Relaxed point defects in Hf3N4 (P63/m)

Each is one defect in a periodic cell, named by the atoms that it adds and removes. Nearby atoms may have rearranged, and its site needn't be the most stable one. Unless it was free, the lattice is the bulk crystal's, which may come from another functional.

One interstitial He atom (HeHf24N32), relaxed in r2SCAN with the lattice free:
57
Lattice="-4.2861 -7.4237 0 -8.5728 0.0003 0 0 0 -12.7987" pbc="T T T"
N -7.321 -7.179 -12.005
Hf -9.582 -6.463 -12.007
Hf -6.793 -5.159 -12.007
N -11.068 -4.996 -12.005
Hf -9.317 -3.395 -12.007
N -7.304 -2.842 -12.005
N -4.278 -2.532 -12.025
N -8.564 -5.006 -10.405
N -5.552 -4.651 -10.405
Hf -3.515 -4.141 -10.405
N -1.805 -2.575 -10.405
Hf -6.052 -2.387 -10.405
Hf -3.266 -1.066 -10.405
N -5.476 -0.369 -10.405
He -8.566 -0.055 -10.405
N -7.321 -7.179 -8.805
Hf -9.582 -6.463 -8.803
Hf -6.793 -5.159 -8.803
N -11.068 -4.996 -8.805
Hf -9.317 -3.395 -8.803
N -7.304 -2.842 -8.805
N -4.278 -2.532 -8.785
N -8.564 -5.006 -7.23
N -5.545 -4.678 -7.206
Hf -3.523 -4.143 -7.208
N -1.785 -2.555 -7.206
Hf -6.051 -2.379 -7.208
Hf -3.259 -1.072 -7.208
N -5.503 -0.361 -7.206
N -7.352 -7.172 -5.605
Hf -9.579 -6.469 -5.603
Hf -6.789 -5.154 -5.603
N -11.046 -4.972 -5.605
Hf -9.323 -3.395 -5.603
N -7.293 -2.874 -5.605
N -4.277 -2.532 -5.589
N -8.564 -5.006 -4.006
N -5.538 -4.698 -4.006
Hf -3.526 -4.144 -4.006
N -1.77 -2.54 -4.006
Hf -6.049 -2.376 -4.006
Hf -3.257 -1.075 -4.006
N -5.523 -0.356 -4.006
N -7.352 -7.172 -2.406
Hf -9.579 -6.469 -2.408
Hf -6.789 -5.154 -2.408
N -11.046 -4.972 -2.406
Hf -9.323 -3.395 -2.408
N -7.293 -2.874 -2.406
N -4.277 -2.532 -2.422
N -8.564 -5.006 -0.781
N -5.545 -4.678 -0.805
Hf -3.523 -4.143 -0.803
N -1.785 -2.555 -0.805
Hf -6.051 -2.379 -0.803
Hf -3.259 -1.072 -0.803
N -5.503 -0.361 -0.806
